Relaxed structures from a DFT study of a Si vacancy near the interface of pseudomorphic Si0.75Ge0.25 on Si(001)

They can include metastable forms and reference structures, such as a clean host or a free molecule. Learned potentials proposed many of the starting structures, and made any amorphous part.

A periodic cell (Ge60Si419, charge +1, net moment 1 μB), relaxed in HSE06:
479
Lattice="12.174 12.174 0 -12.174 12.174 0 0 0 32.9198" pbc="T T T"
Si -0.606 1.847 0.686
Ge -1.833 5.471 0.708
Si 1.828 6.677 0.703
Si -6.707 7.921 0.702
Si 5.467 7.918 0.7
Ge -3.06 9.13 0.705
Ge 9.12 9.129 0.712
Ge 0.627 10.3 0.687
Si -7.906 11.558 0.709
Si 4.272 11.556 0.71
Si -4.265 12.767 0.674
Si 7.919 12.766 0.682
Si -0.614 14.021 0.689
Si -9.137 15.196 0.702
Si 3.037 15.198 0.709
Si -5.503 16.445 0.671
Si 6.68 16.456 0.686
Ge -1.834 17.64 0.712
Si 1.829 18.85 0.707
Ge 0.631 22.476 0.689
Si -6.071 18.271 2.041
Ge 0.014 0.021 2.087
Si -1.205 3.627 2.099
Si 2.405 4.842 2.053
Si -6.068 6.105 2.05
Si -2.425 7.306 2.115
Si 1.23 8.471 2.105
Si -7.319 9.734 2.083
Si 4.857 9.731 2.084
Si -3.707 10.976 2.08
Si 8.471 10.974 2.086
Ge 0.012 12.193 2.085
Si -8.515 13.383 2.075
Si 3.662 13.382 2.076
Ge -4.866 14.61 2.075
Ge 7.313 14.612 2.079
Si -1.206 15.799 2.104
Si 2.405 17.017 2.059
Si -2.424 19.477 2.118
Si 1.231 20.646 2.107
Ge 4.247 5.492 3.433
Si -4.264 6.708 3.434
Ge 4.248 17.667 3.437
Si -4.267 18.876 3.429
Si -3.008 3.026 3.475
Si 0.602 4.272 3.455
Si -0.594 7.89 3.474
Si -9.134 9.133 3.465
Si 3.039 9.132 3.464
Si 6.668 10.348 3.459
Si -5.506 10.351 3.458
Ge -1.872 11.565 3.494
Ge 10.305 11.565 3.498
Si -10.308 12.781 3.467
Si 1.866 12.78 3.465
Si -6.706 13.966 3.458
Si 5.47 13.966 3.459
Si -3.013 15.198 3.474
Si 0.602 16.445 3.459
Si -0.593 20.063 3.476
Si 3.61 7.316 4.838
Si -4.879 8.515 4.787
Si 7.293 8.51 4.784
Si -1.201 9.706 4.827
Si -9.706 10.972 4.824
Si 2.468 10.972 4.822
Si -6.086 12.174 4.838
Si 6.089 12.173 4.838
Si 3.611 19.491 4.84
Si -1.2 21.879 4.828
Ge 1.209 2.433 4.87
Ge -3.64 4.877 4.853
Si 0.005 6.074 4.854
Si -2.456 13.416 4.894
Si 9.72 13.417 4.896
Ge 1.21 14.605 4.87
Ge -7.305 15.796 4.876
Ge 4.87 15.796 4.877
Ge -3.642 17.049 4.852
Si 0.005 18.248 4.856
Si 1.822 6.681 6.225
Ge -6.694 7.884 6.206
Ge 5.479 7.882 6.205
Ge -3.039 9.078 6.203
Ge 0.62 10.368 6.223
Si -7.913 11.617 6.202
Si 4.261 11.617 6.201
Si -4.289 12.815 6.224
Si 7.885 12.815 6.224
Si 1.822 18.855 6.225
Ge -3.041 21.249 6.202
Ge 0.62 22.542 6.224
Si -0.641 1.826 6.274
Si 3.029 3.049 6.288
Si -1.789 5.463 6.254
Si -0.642 13.998 6.273
Si 3.03 15.222 6.287
Si -5.467 16.425 6.265
Si 6.709 16.426 6.266
Si -1.791 17.636 6.253
Si -0.001 0.03 7.647
Si -1.216 3.651 7.643
Si 2.429 4.878 7.627
Si -2.451 7.247 7.621
Si 1.209 8.498 7.584
Ge -7.291 9.788 7.602
Ge 4.882 9.787 7.601
Ge -3.633 10.977 7.615
Ge 8.54 10.975 7.614
Si 0 12.203 7.646
Si -8.518 13.4 7.623
Si 3.657 13.399 7.622
Si -4.87 14.614 7.623
Si 7.304 14.614 7.623
Si -1.216 15.824 7.641
Si 2.429 17.052 7.626
Si -6.094 18.225 7.627
Si 6.081 18.227 7.628
Si -2.452 19.419 7.62
Si 1.209 20.672 7.584
Si 0.613 4.269 9.005
Si 4.262 5.445 8.993
Si -4.27 6.65 8.979
Ge -0.619 7.919 9.008
Ge 3.005 9.146 9.005
Si -5.461 10.359 9.006
Si 6.711 10.357 9.005
Si -1.797 11.578 9.029
Si 10.376 11.578 9.029
Si -10.341 12.808 8.994
Si 1.834 12.807 8.993
Si -6.697 14.032 8.984
Si 5.476 14.031 8.984
Si -3.049 15.206 9
Si 9.125 15.206 9.001
Si 0.614 16.443 9.004
Si 4.262 17.62 8.992
Si -4.271 18.822 8.977
Ge -0.62 20.091 9.006
Ge 3.005 21.32 9.004
Si 1.254 2.457 10.364
Si -3.69 4.846 10.358
Si 0.027 6.079 10.39
Ge 3.66 7.27 10.414
Ge -4.855 8.508 10.384
Ge 7.316 8.504 10.381
Si -1.22 9.767 10.419
Si -9.799 10.99 10.377
Si 2.376 10.991 10.379
Ge -6.054 12.206 10.383
Ge 6.118 12.205 10.383
Si -2.441 13.39 10.373
Si 9.73 13.389 10.373
Si 1.255 14.632 10.362
Si -7.306 15.822 10.387
Si 4.866 15.822 10.386
Si -3.689 17.019 10.358
Si 0.027 18.252 10.388
Ge 3.66 19.445 10.413
Si -1.221 21.939 10.416
Ge -1.856 5.516 11.74
Ge -1.855 17.688 11.739
Ge -0.585 1.801 11.752
Si 3.045 3.06 11.764
Si 1.809 6.677 11.799
Si -6.674 7.877 11.802
Si 5.501 7.875 11.803
Si -3.035 9.172 11.791
Si 9.137 9.166 11.785
Si 0.608 10.349 11.777
Ge -7.953 11.583 11.767
Ge 4.22 11.584 11.771
Si -4.219 12.809 11.797
Si 7.951 12.808 11.796
Ge -0.582 13.976 11.751
Si 3.044 15.236 11.764
Si -5.485 16.435 11.76
Si 6.686 16.436 11.758
Si 1.809 18.851 11.798
Si 0.607 22.52 11.774
Si -2.478 7.346 13.149
Si 1.241 8.531 13.129
Si -4.848 14.635 13.136
Si 7.319 14.636 13.133
Si -2.477 19.518 13.147
Si 1.241 20.704 13.129
Ge -1.221 3.666 13.184
Si 2.45 4.869 13.154
Ge -7.292 9.718 13.19
Ge 4.882 9.716 13.192
Si -3.639 10.984 13.169
Si 8.53 10.977 13.16
Si 0.012 12.142 13.172
Si -8.563 13.421 13.153
Si 3.608 13.424 13.155
Ge -1.216 15.84 13.183
Si 2.448 17.045 13.155
Si -6.075 18.239 13.167
Si 6.095 18.24 13.165
Si 0.011 24.312 13.169
Si 0.649 4.264 14.527
Si 4.264 5.484 14.533
Si -4.271 6.71 14.535
Ge -0.619 7.956 14.517
Si -1.815 11.575 14.537
Si 10.353 11.562 14.524
Si -10.345 12.751 14.523
Si 1.827 12.757 14.53
Ge -6.697 14.01 14.532
Ge 5.472 14.016 14.535
Si -3.079 15.259 14.55
Si 9.085 15.258 14.548
Si 0.65 16.441 14.531
Si 4.262 17.66 14.534
Si -4.266 18.883 14.538
Ge -0.619 20.128 14.517
Si 3.019 9.112 14.56
Si -5.44 10.366 14.56
Si 6.735 10.364 14.561
Si 3.019 21.285 14.559
Ge 1.232 2.423 15.922
Si -3.67 4.901 15.921
Ge 0.022 6.08 15.932
Si 3.66 7.301 15.912
Si -4.861 8.531 15.912
Si 7.32 8.53 15.915
Si -1.227 9.784 15.932
Si -9.74 10.948 15.907
Si 2.431 10.95 15.908
Si -6.086 12.16 15.932
Si 6.081 12.161 15.928
Ge -2.444 13.421 15.936
Ge 9.715 13.403 15.914
Ge 1.232 14.605 15.933
Si -7.3 15.862 15.928
Si 4.867 15.869 15.935
Si -3.657 17.073 15.922
Ge 0.022 18.256 15.939
Si 3.658 19.476 15.914
Si -1.227 21.954 15.932
Si -0.618 1.836 17.317
Si -1.847 5.472 17.296
Si 1.866 6.711 17.313
Si -6.693 7.927 17.273
Si 5.485 7.927 17.27
Si -3.043 9.138 17.283
Si 9.136 9.138 17.292
Si 0.608 10.372 17.285
Si -7.921 11.562 17.279
Si 4.25 11.565 17.277
Si -4.291 12.78 17.313
Si 7.874 12.781 17.307
Si -9.096 15.234 17.305
Si 3.073 15.245 17.32
Si -5.475 16.457 17.285
Si 6.684 16.466 17.296
Si -1.843 17.653 17.312
Si 1.865 18.888 17.319
Si 0.609 22.539 17.282
Si -0.604 14.041 17.354
Si 6.09 6.105 18.645
Si -2.43 7.311 18.642
Si 1.223 8.542 18.647
Si -7.306 9.743 18.646
Si 4.864 9.745 18.641
Si -8.511 13.393 18.647
Si 7.292 14.627 18.648
Si -0.001 0.006 18.655
Si -1.225 3.66 18.662
Si 2.447 4.877 18.663
Si -6.101 6.117 18.666
Si -3.656 10.956 18.654
Si 8.509 10.959 18.652
Si 0.002 12.189 18.665
Si 3.66 13.398 18.65
Si -4.872 14.625 18.651
Si -1.202 15.879 18.718
Si 2.443 17.066 18.688
Si -2.422 19.489 18.664
Si 1.226 20.717 18.654
Si 0.61 4.271 20.009
Si 4.272 5.49 20.017
Si -4.254 6.704 20.003
Si -0.604 7.919 20.003
Si -9.129 9.146 20.02
Si 3.043 9.148 20.012
Si -5.48 10.348 20.009
Si 6.685 10.355 20.009
Si -1.828 11.567 20.013
Si 10.339 11.579 20.004
Si -10.348 12.793 20.008
Si 1.83 12.807 20.015
Si -6.692 14.005 20.014
Si 5.476 14.012 20.016
Si -3.046 15.224 20.023
Si 9.12 15.223 20.011
Si -4.258 18.884 20.01
Si -0.591 20.106 20.029
Si 0.637 16.52 20.098
Si 4.249 17.678 20.055
Si 1.219 2.443 21.366
Si -3.653 4.876 21.367
Si 0.003 6.095 21.367
Si 3.649 7.316 21.369
Si -4.848 8.527 21.36
Si 7.293 8.53 21.368
Si -1.213 9.742 21.367
Si -9.748 10.961 21.377
Si 2.436 10.975 21.373
Si -6.088 12.172 21.368
Si 6.083 12.183 21.371
Si -2.439 13.391 21.374
Si 9.732 13.398 21.366
Si 1.218 14.635 21.385
Si -7.297 15.834 21.372
Si 4.871 15.839 21.383
Si -3.646 17.057 21.369
Si 3.644 19.526 21.427
Si -1.222 21.929 21.366
Si 0.071 18.391 21.509
Si -0.615 1.839 22.715
Si 3.047 3.047 22.725
Si -1.825 5.484 22.723
Si 1.827 6.7 22.729
Si -6.658 7.909 22.72
Si 5.472 7.924 22.731
Si -3.035 9.131 22.729
Si 9.12 9.155 22.717
Si 0.61 10.352 22.728
Si -7.919 11.561 22.724
Si 4.257 11.584 22.732
Si -4.266 12.777 22.731
Si 7.91 12.787 22.727
Si -0.611 14 22.731
Si 3.04 15.246 22.737
Si -5.469 16.439 22.732
Si 6.703 16.434 22.733
Si -1.806 17.653 22.73
Si 0.585 22.546 22.718
Si 1.899 19.066 22.976
Si -2.446 19.484 24.046
Si -0.01 0.009 24.074
Si -1.217 3.658 24.084
Si 2.439 4.871 24.084
Si -6.08 6.08 24.093
Si 6.089 6.093 24.081
Si -2.432 7.303 24.087
Si 1.216 8.524 24.088
Si -7.353 9.702 24.056
Si 4.862 9.75 24.089
Si -3.679 10.943 24.086
Si 8.51 10.963 24.09
Si -0.014 12.17 24.09
Si -8.526 13.387 24.079
Si 3.643 13.409 24.097
Si -4.872 14.604 24.087
Si 7.306 14.606 24.091
Si -1.218 15.823 24.094
Si 2.449 17.078 24.124
Si 2.914 21.094 25.24
Si -3.041 3.042 25.446
Si 0.614 4.25 25.443
Si 4.265 5.477 25.448
Si -4.254 6.685 25.448
Si -0.607 7.905 25.448
Si 3.04 9.131 25.447
Si -5.519 10.321 25.442
Si 6.688 10.347 25.448
Si -1.845 11.552 25.448
Si 10.338 11.585 25.433
Si -10.355 12.758 25.427
Si 1.817 12.778 25.449
Si -6.702 13.991 25.44
Si 5.482 13.986 25.45
Si -3.045 15.204 25.447
Si 0.617 16.412 25.446
Si 4.292 17.609 25.471
Si -4.262 18.867 25.465
Si -0.767 20.025 25.572
Si -9.794 10.828 26.662
Si 1.22 2.415 26.799
Si -3.652 4.86 26.811
Si 0.002 6.076 26.806
Si 3.65 7.302 26.801
Si -4.876 8.509 26.799
Si 7.299 8.521 26.803
Si -1.222 9.73 26.807
Si 2.431 10.954 26.808
Si -6.109 12.153 26.79
Si 6.083 12.165 26.813
Si -2.445 13.378 26.81
Si 9.737 13.396 26.814
Si 1.217 14.595 26.818
Si -7.306 15.817 26.798
Si 4.886 15.792 26.826
Si -3.654 17.029 26.803
Si 0.035 18.226 26.821
Si 3.635 19.446 26.767
Si -1.207 21.954 26.806
Si -6.71 7.903 28.14
Si -7.961 11.491 28.085
Si -0.604 1.823 28.166
Si -1.825 5.466 28.166
Si 1.828 6.688 28.163
Si 5.473 7.902 28.163
Si -3.051 9.123 28.164
Si 0.606 10.341 28.165
Si 4.255 11.56 28.171
Si -4.281 12.764 28.159
Si 7.909 12.779 28.167
Si -0.615 13.989 28.17
Si -9.131 15.203 28.157
Si 3.047 15.204 28.174
Si -5.487 16.422 28.166
Si 6.702 16.418 28.177
Si -1.845 17.644 28.171
Si 1.845 18.861 28.18
Si -3.053 21.286 28.165
Si 0.628 22.507 28.157
Si -1.215 3.645 29.534
Si 2.437 4.859 29.519
Si -2.444 7.292 29.518
Si 1.22 8.515 29.523
Si -7.317 9.719 29.498
Si 4.871 9.729 29.519
Si -3.66 10.949 29.524
Si 8.529 10.958 29.524
Si -12.162 12.167 29.514
Si 0.002 12.165 29.527
Si -8.542 13.343 29.476
Si 3.651 13.383 29.538
Si -4.883 14.59 29.52
Si 7.303 14.595 29.54
Si -1.214 15.814 29.533
Si 2.439 17.028 29.533
Si -6.096 18.249 29.521
Si 6.066 18.248 29.512
Si -2.436 19.47 29.526
Si 1.221 20.686 29.527
Si 0.618 4.257 30.886
Si 4.254 5.468 30.89
Si -4.281 6.691 30.87
Si -0.613 7.901 30.871
Si 3.052 9.115 30.885
Si -5.495 10.339 30.87
Si 6.694 10.338 30.88
Si -1.829 11.564 30.879
Si 10.36 11.563 30.876
Si -10.344 12.771 30.881
Si 1.825 12.773 30.894
Si -6.719 13.967 30.864
Si 5.475 13.993 30.902
Si -3.059 15.205 30.881
Si 9.13 15.205 30.892
Si 0.614 16.428 30.892
Si 4.256 17.645 30.898
Si -4.276 18.862 30.879
Si -0.608 20.074 30.879
Si 3.053 21.29 30.884
Si 1.222 2.428 32.244
Si -3.684 4.861 32.228
Si 0.018 6.091 32.238
Si -4.908 8.508 32.229
Si 7.275 8.508 32.237
Si -1.224 9.728 32.214
Si -9.7 10.952 32.233
Si 2.474 10.95 32.237
Si -6.095 12.159 32.243
Si -7.326 15.802 32.238
Si -3.682 17.03 32.23
Si 0.018 18.261 32.244
Si -1.22 21.902 32.217
Si 3.649 7.293 32.26
Si 6.091 12.162 32.253
Si -2.433 13.385 32.251
Si 9.749 13.383 32.254
Si 1.218 14.601 32.254
Si 4.857 15.819 32.263
Si 3.647 19.469 32.263

A periodic cell (Ge60Si419), relaxed in HSE06:
479
Lattice="12.174 12.174 0 -12.174 12.174 0 0 0 32.9198" pbc="T T T"
Si -0.603 1.849 0.68
Ge -1.831 5.476 0.706
Si 1.831 6.682 0.701
Si -6.709 7.927 0.69
Si 5.473 7.923 0.689
Ge -3.058 9.139 0.697
Ge 9.124 9.135 0.698
Ge 0.628 10.309 0.684
Si -7.904 11.564 0.697
Si 4.27 11.564 0.706
Si -4.256 12.786 0.652
Si 7.92 12.77 0.673
Si -0.612 14.037 0.675
Si -9.136 15.198 0.693
Si 3.03 15.211 0.699
Si -5.499 16.449 0.654
Si 6.673 16.465 0.675
Ge -1.831 17.65 0.696
Si 1.826 18.859 0.694
Ge 0.633 22.48 0.676
Si 2.407 4.843 2.047
Si -6.07 6.113 2.043
Si -6.069 18.273 2.03
Ge 0.016 0.022 2.08
Si -1.203 3.63 2.094
Si -2.424 7.314 2.11
Si 1.231 8.477 2.102
Si -7.318 9.74 2.074
Si 4.858 9.735 2.076
Si -3.703 10.991 2.064
Si 8.472 10.977 2.077
Ge 0.011 12.206 2.075
Si -8.514 13.385 2.068
Si 3.658 13.392 2.068
Ge -4.864 14.618 2.064
Ge 7.31 14.618 2.068
Si -1.206 15.81 2.094
Si 2.402 17.027 2.051
Si -2.422 19.483 2.108
Si 1.231 20.652 2.099
Ge 4.25 5.494 3.426
Si -4.264 6.713 3.428
Si -5.502 10.36 3.446
Si -6.704 13.969 3.45
Ge 4.247 17.672 3.43
Si -4.266 18.879 3.421
Si -3.01 3.029 3.468
Si 0.603 4.273 3.452
Si -0.593 7.894 3.471
Si -9.133 9.137 3.458
Si 3.041 9.135 3.46
Si 6.67 10.351 3.453
Ge -1.871 11.572 3.487
Ge 10.306 11.568 3.491
Si -10.306 12.783 3.462
Si 1.864 12.787 3.459
Si 5.469 13.97 3.452
Si -3.011 15.204 3.466
Si 0.601 16.452 3.454
Si -0.593 20.067 3.469
Ge -3.64 4.88 4.848
Si 3.61 7.317 4.834
Si -4.878 8.522 4.779
Si 7.293 8.511 4.779
Si -1.2 9.711 4.822
Si -9.705 10.974 4.82
Si 2.468 10.976 4.818
Si -6.085 12.178 4.832
Si 6.088 12.176 4.833
Ge -3.642 17.052 4.847
Si 3.611 19.495 4.836
Si -1.201 21.881 4.824
Ge 1.209 2.433 4.866
Si 0.005 6.076 4.852
Si -2.455 13.421 4.89
Si 9.718 13.419 4.891
Ge 1.209 14.611 4.866
Ge -7.305 15.798 4.871
Ge 4.87 15.8 4.872
Si 0.004 18.252 4.854
Si 1.822 6.681 6.223
Ge -6.692 7.887 6.201
Ge 5.479 7.882 6.202
Ge -3.039 9.08 6.2
Ge 0.62 10.37 6.221
Si -7.911 11.618 6.198
Si 4.261 11.618 6.199
Si -4.288 12.817 6.221
Si 7.885 12.815 6.222
Si 1.823 18.857 6.223
Ge -3.042 21.249 6.199
Ge 0.62 22.542 6.221
Si -0.642 1.825 6.271
Si 3.03 3.049 6.285
Si -1.79 5.464 6.252
Si -0.642 14.001 6.271
Si 3.031 15.224 6.285
Si -5.467 16.426 6.262
Si 6.709 16.428 6.263
Si -1.791 17.638 6.251
Si -0.002 0.028 7.646
Si -1.217 3.65 7.642
Si 2.428 4.877 7.627
Si -2.452 7.247 7.62
Si 1.208 8.498 7.583
Ge -7.29 9.789 7.601
Ge 4.881 9.786 7.6
Ge -3.633 10.978 7.614
Ge 8.537 10.973 7.614
Si 0 12.204 7.647
Si -8.517 13.399 7.622
Si 3.657 13.4 7.622
Si -4.871 14.614 7.622
Si 7.303 14.614 7.622
Si -1.217 15.825 7.642
Si 2.43 17.053 7.626
Si -6.095 18.224 7.627
Si 6.082 18.228 7.627
Si -2.454 19.418 7.621
Si 1.208 20.672 7.583
Si 0.613 4.266 9.007
Si 4.261 5.442 8.995
Si -4.269 6.65 8.982
Ge -0.62 7.916 9.009
Ge 3.005 9.143 9.007
Si -5.461 10.358 9.008
Si 6.709 10.352 9.009
Si -1.797 11.578 9.031
Si 10.375 11.574 9.029
Si -10.341 12.804 8.993
Si 1.835 12.806 8.995
Si -6.697 14.029 8.985
Si 5.477 14.03 8.986
Si -3.05 15.204 9.002
Si 9.125 15.204 9.002
Si 0.615 16.442 9.005
Si 4.263 17.619 8.993
Si -4.272 18.819 8.98
Ge -0.62 20.089 9.007
Ge 3.006 21.318 9.004
Si 1.254 2.453 10.365
Si -3.689 4.843 10.362
Si 0.026 6.075 10.393
Ge 3.659 7.265 10.418
Ge -4.856 8.507 10.389
Ge 7.313 8.498 10.389
Si -1.222 9.765 10.421
Si -9.8 10.987 10.379
Si 2.376 10.989 10.382
Ge -6.055 12.203 10.387
Ge 6.117 12.201 10.386
Si -2.444 13.388 10.377
Si 9.73 13.385 10.375
Si 1.255 14.63 10.365
Si -7.306 15.817 10.391
Si 4.867 15.82 10.389
Si -3.691 17.015 10.363
Si 0.027 18.25 10.391
Ge 3.66 19.443 10.416
Si -1.223 21.935 10.419
Ge -1.856 5.51 11.748
Ge -1.855 17.685 11.744
Ge -0.583 1.794 11.755
Si 3.045 3.051 11.768
Si 1.808 6.669 11.805
Si -6.674 7.874 11.807
Si 5.498 7.863 11.814
Si -3.036 9.17 11.798
Si 9.136 9.16 11.791
Si 0.607 10.345 11.78
Ge -7.954 11.577 11.772
Ge 4.221 11.578 11.776
Si -4.221 12.806 11.804
Si 7.952 12.802 11.8
Ge -0.583 13.974 11.754
Si 3.045 15.232 11.769
Si -5.487 16.428 11.768
Si 6.687 16.431 11.764
Si 1.809 18.848 11.803
Si 0.607 22.514 11.778
Si 1.239 8.524 13.132
Si -4.852 14.629 13.147
Si 7.322 14.629 13.14
Si 1.239 20.698 13.137
Ge -1.218 3.657 13.189
Si 2.449 4.858 13.161
Si -2.481 7.342 13.156
Ge -7.295 9.713 13.199
Ge 4.882 9.709 13.199
Si -3.643 10.982 13.179
Si 8.531 10.97 13.167
Si 0.009 12.138 13.175
Si -8.565 13.412 13.161
Si 3.609 13.418 13.161
Ge -1.218 15.837 13.19
Si 2.447 17.041 13.162
Si -6.081 18.225 13.184
Si 6.094 18.236 13.172
Si -2.479 19.512 13.155
Si 0.011 24.304 13.175
Si 0.653 4.249 14.537
Si -4.274 6.706 14.545
Ge -0.62 7.95 14.522
Si -1.816 11.575 14.545
Si 10.356 11.551 14.533
Si -10.346 12.739 14.534
Si 1.824 12.753 14.532
Ge -6.701 13.998 14.545
Ge 5.474 14.008 14.543
Si 0.648 16.438 14.539
Si 4.261 17.656 14.542
Si -4.266 18.874 14.549
Ge -0.62 20.12 14.527
Si 4.258 5.458 14.555
Si 3.017 9.101 14.565
Si -5.445 10.362 14.573
Si 6.737 10.355 14.569
Si 9.092 15.245 14.555
Si -3.08 15.255 14.559
Si 3.017 21.278 14.57
Ge 1.23 2.406 15.938
Si -3.663 4.89 15.92
Ge 0.026 6.07 15.935
Si 3.658 7.288 15.918
Si -4.869 8.526 15.927
Si 7.322 8.521 15.927
Si -1.229 9.779 15.937
Si -9.743 10.937 15.925
Si 2.425 10.943 15.907
Si 6.085 12.151 15.936
Ge 9.722 13.389 15.928
Ge 1.231 14.6 15.939
Si 4.867 15.863 15.94
Si -3.66 17.065 15.936
Si 3.653 19.47 15.928
Si -1.225 21.945 15.946
Si -6.093 12.152 15.952
Ge -2.442 13.422 15.95
Si -7.316 15.83 15.96
Ge 0.02 18.25 15.953
Si -0.612 1.814 17.34
Si -1.84 5.459 17.297
Si 1.867 6.695 17.321
Si -6.703 7.923 17.294
Si 5.482 7.917 17.275
Si -3.044 9.132 17.29
Si 0.605 10.366 17.289
Si -7.928 11.546 17.305
Si 4.242 11.56 17.274
Si -4.291 12.776 17.323
Si 7.881 12.764 17.319
Si 3.071 15.242 17.325
Si -5.482 16.442 17.296
Si 6.694 16.454 17.292
Si -1.845 17.648 17.329
Si 1.862 18.884 17.337
Si -3.033 21.3 17.309
Si 0.61 22.524 17.305
Si -0.601 14.047 17.37
Si -9.112 15.184 17.354
Si -2.42 7.301 18.64
Si 1.222 8.532 18.648
Si 4.852 9.74 18.634
Si 3.658 13.392 18.65
Si 7.296 14.616 18.647
Si -1.223 3.647 18.669
Si 2.443 4.856 18.676
Si -6.086 6.102 18.662
Si 6.084 6.094 18.651
Si -7.325 9.734 18.683
Si 8.513 10.943 18.673
Si -3.657 10.951 18.663
Si 0.001 12.185 18.669
Si -8.547 13.328 18.725
Si -4.878 14.616 18.667
Si -1.192 15.887 18.744
Si 2.447 17.06 18.699
Si -2.417 19.482 18.689
Si 1.222 20.706 18.686
Si -0.002 24.329 18.691
Si 0.61 4.243 20.023
Si 4.267 5.478 20.025
Si -4.239 6.693 19.999
Si -0.599 7.906 20.007
Si 3.038 9.143 20.013
Si -5.48 10.34 20.02
Si 6.666 10.351 20.002
Si -1.828 11.565 20.019
Si 10.338 11.561 20.038
Si 1.828 12.808 20.018
Si -6.7 13.987 20.032
Si 5.479 14 20.011
Si -3.047 15.227 20.035
Si 9.121 15.214 20.013
Si 4.275 17.656 20.044
Si -4.268 18.878 20.016
Si -10.384 12.677 20.129
Si 0.649 16.548 20.135
Si -0.591 20.101 20.07
Si 3.031 21.296 20.076
Si 1.214 2.409 21.388
Si -3.648 4.867 21.368
Si 0.001 6.076 21.372
Si 3.633 7.306 21.37
Si -4.814 8.519 21.354
Si 7.242 8.523 21.354
Si -1.199 9.739 21.368
Si 2.438 10.976 21.372
Si -6.112 12.151 21.385
Si 6.08 12.178 21.37
Si -2.445 13.39 21.381
Si 9.723 13.391 21.374
Si 1.22 14.638 21.388
Si -7.296 15.824 21.383
Si 4.884 15.823 21.376
Si -3.629 17.067 21.384
Si 3.698 19.485 21.421
Si -1.265 21.907 21.419
Si -9.862 10.798 21.577
Si 0.127 18.429 21.578
Si -0.623 1.805 22.729
Si -1.821 5.465 22.729
Si 1.818 6.691 22.734
Si -6.612 7.903 22.708
Si 5.446 7.916 22.733
Si -3.014 9.128 22.731
Si 9.044 9.14 22.705
Si 0.616 10.358 22.73
Si 4.256 11.583 22.733
Si -4.276 12.77 22.736
Si 7.9 12.784 22.732
Si -0.615 14.016 22.734
Si -9.128 15.205 22.736
Si 3.054 15.242 22.731
Si -5.463 16.443 22.736
Si 6.709 16.429 22.732
Si -1.796 17.704 22.748
Si -7.943 11.517 22.752
Si 2.03 19.128 23.049
Si 0.405 22.271 23.044
Si -1.217 3.637 24.093
Si 2.437 4.862 24.088
Si -6.062 6.076 24.092
Si 6.088 6.097 24.086
Si -2.421 7.295 24.089
Si 1.216 8.525 24.088
Si -7.286 9.683 24.068
Si 4.854 9.75 24.089
Si -3.654 10.945 24.087
Si 8.496 10.965 24.094
Si 12.117 12.149 24.111
Si -0.005 12.185 24.087
Si -8.534 13.366 24.088
Si 3.649 13.411 24.094
Si -4.869 14.607 24.09
Si 7.305 14.606 24.093
Si -1.208 15.855 24.087
Si 2.488 17.073 24.111
Si -2.455 19.535 24.068
Si -0.536 20.398 25.133
Si 2.966 20.994 25.127
Si 0.615 4.238 25.446
Si 4.262 5.48 25.444
Si -4.243 6.693 25.45
Si 3.034 9.143 25.449
Si -5.48 10.326 25.447
Si -1.829 11.565 25.447
Si -10.368 12.727 25.426
Si 1.816 12.811 25.445
Si -6.703 13.99 25.438
Si -3.037 15.225 25.439
Si 0.625 16.495 25.426
Si -4.26 18.888 25.446
Si -3.051 3.058 25.453
Si -0.601 7.905 25.451
Si 6.678 10.348 25.451
Si 10.289 11.624 25.478
Si 5.485 13.983 25.451
Si 4.319 17.594 25.474
Si -9.792 10.759 26.598
Si 0.049 18.461 26.604
Si 1.222 2.398 26.797
Si -3.651 4.873 26.815
Si 0.005 6.071 26.806
Si 3.646 7.308 26.799
Si -4.852 8.516 26.804
Si 7.289 8.524 26.804
Si -1.213 9.738 26.804
Si 2.427 10.977 26.803
Si -6.102 12.154 26.786
Si 6.08 12.166 26.815
Si -2.439 13.396 26.801
Si 9.708 13.432 26.837
Si 1.211 14.652 26.796
Si -7.301 15.822 26.795
Si 4.9 15.786 26.831
Si -3.643 17.059 26.787
Si 3.677 19.444 26.755
Si -1.244 21.95 26.761
Si -7.973 11.468 28.046
Si -1.773 17.746 28.046
Si -6.69 7.907 28.134
Si 9.123 9.135 28.142
Si -9.129 15.201 28.149
Si 1.828 18.894 28.099
Si 0.61 22.502 28.099
Si -0.607 1.828 28.168
Si -1.821 5.471 28.169
Si 1.828 6.692 28.162
Si 5.468 7.911 28.16
Si -3.035 9.131 28.167
Si 0.609 10.357 28.162
Si 4.25 11.571 28.17
Si -4.275 12.776 28.151
Si 7.893 12.791 28.182
Si -0.608 14.022 28.153
Si 3.044 15.221 28.164
Si -5.473 16.437 28.151
Si 6.708 16.423 28.183
Si -1.212 3.65 29.537
Si 2.439 4.859 29.514
Si 6.078 6.082 29.513
Si -2.437 7.299 29.52
Si 1.221 8.525 29.519
Si -7.312 9.724 29.485
Si 4.868 9.737 29.517
Si -3.654 10.961 29.518
Si 8.526 10.96 29.515
Si -12.154 12.157 29.486
Si 0.002 12.19 29.514
Si -8.541 13.329 29.451
Si 3.645 13.399 29.531
Si -4.876 14.605 29.507
Si -1.2 15.893 29.457
Si 2.422 17.066 29.486
Si 6.072 18.257 29.51
Si -2.432 19.486 29.488
Si 1.221 20.699 29.487
Si 7.298 14.605 29.551
Si -6.716 13.967 30.843
Si -3.035 15.247 30.834
Si -0.604 20.084 30.848
Si 0.621 4.264 30.885
Si 4.256 5.471 30.883
Si -4.276 6.696 30.868
Si -0.609 7.91 30.87
Si 3.052 9.123 30.882
Si -5.493 10.348 30.859
Si 6.694 10.35 30.874
Si -1.823 11.583 30.87
Si 10.366 11.565 30.858
Si -10.344 12.772 30.862
Si 1.823 12.785 30.888
Si 5.465 14.005 30.904
Si 9.132 15.209 30.894
Si 0.614 16.451 30.86
Si 4.241 17.663 30.872
Si -4.264 18.873 30.854
Si 3.048 21.297 30.86
Si 1.225 2.427 32.233
Si -3.682 4.867 32.227
Si 0.022 6.099 32.237
Si -4.907 8.516 32.221
Si 7.279 8.514 32.222
Si -1.222 9.742 32.206
Si -9.698 10.956 32.217
Si 2.472 10.96 32.232
Si -6.09 12.168 32.232
Si 6.087 12.17 32.249
Si -2.425 13.42 32.22
Si 9.755 13.381 32.245
Si 1.215 14.622 32.233
Si -7.326 15.8 32.225
Si 4.843 15.839 32.249
Si -3.679 17.044 32.211
Si 0.018 18.276 32.223
Si 3.643 19.482 32.248
Si -1.215 21.905 32.2
Si 3.65 7.298 32.254
